Relaxed surfaces of ZrSiO4 (I41/amd)

Miller indices refer to the conventional cell with roughly a = 6.6 Å, c = 6.0 Å. A slab's termination, or an adsorbate's site, needn't be the most stable one. Unless it was free, the lattice is the bulk crystal's, which may come from another functional.

A (100) slab with H added as an adsorbate (HO24Si6Zr6, net moment 1 μB), relaxed in r2SCAN with the first 12 atoms held:
37
Lattice="5.9888 0 0 0 6.6237 0 0 0 24.0615" pbc="T T F"
O 0.488 1.657 6.306
O 5.49 4.967 6.306
O 4.124 0.467 7.342
O 4.123 2.846 7.343
O 1.856 3.78 7.342
O 1.855 6.158 7.342
Si 5.262 1.657 7.361
Si 0.717 4.969 7.36
Zr 2.171 1.657 7.519
Zr 3.808 4.969 7.519
O 0.246 1.656 8.708
O 5.733 4.97 8.708
O 3.348 4.966 9.549
O 2.64 1.66 9.567
O 4.805 0.433 10.768
Zr 0.716 1.656 10.788
Si 3.737 1.654 10.773
O 4.798 2.882 10.789
O 1.188 3.743 10.78
Si 2.257 4.968 10.762
Zr 5.272 4.968 10.783
O 1.184 6.188 10.762
O 2.675 1.633 12.001
O 3.336 4.982 11.968
O 0.297 1.639 12.864
O 5.759 5.001 12.914
Zr 2.268 1.663 14.044
Zr 3.836 4.981 14.045
O 1.923 3.746 14.059
Si 0.87 4.96 14.103
O 1.887 6.21 14.135
Si 5.349 1.661 14.224
O 4.219 2.851 14.247
O 4.252 0.443 14.312
O 0.576 1.748 15.285
O 5.834 4.877 15.416
H 5.978 4.127 16.007

A (100) slab with H added as an adsorbate (HO24Si6Zr6, net moment 1 μB), relaxed in r2SCAN with the first 12 atoms held:
37
Lattice="5.9888 0 0 0 6.6237 0 0 0 24.0615" pbc="T T F"
O 0.488 1.657 6.306
O 5.49 4.967 6.306
O 4.124 0.467 7.342
O 4.123 2.846 7.343
O 1.856 3.78 7.342
O 1.855 6.158 7.342
Si 5.262 1.657 7.361
Si 0.717 4.969 7.36
Zr 2.171 1.657 7.519
Zr 3.808 4.969 7.519
O 0.246 1.656 8.708
O 5.733 4.97 8.708
O 3.347 4.963 9.55
O 2.64 1.661 9.568
O 4.801 0.432 10.773
Zr 0.715 1.653 10.788
Si 3.737 1.657 10.773
O 4.802 2.881 10.786
O 1.182 3.744 10.781
Si 2.257 4.963 10.764
Zr 5.271 4.97 10.781
O 1.19 6.189 10.767
O 2.675 1.645 12.002
O 3.337 4.964 11.969
O 0.295 1.642 12.865
O 5.752 5.026 12.917
Zr 2.27 1.684 14.043
Zr 3.832 5.009 14.05
O 1.909 3.758 14.058
Si 0.869 4.981 14.096
O 1.901 6.22 14.135
Si 5.349 1.681 14.225
O 4.226 2.877 14.24
O 4.239 0.473 14.326
O 0.579 1.748 15.285
O 5.822 4.918 15.4
H 0.01 4.245 16.066
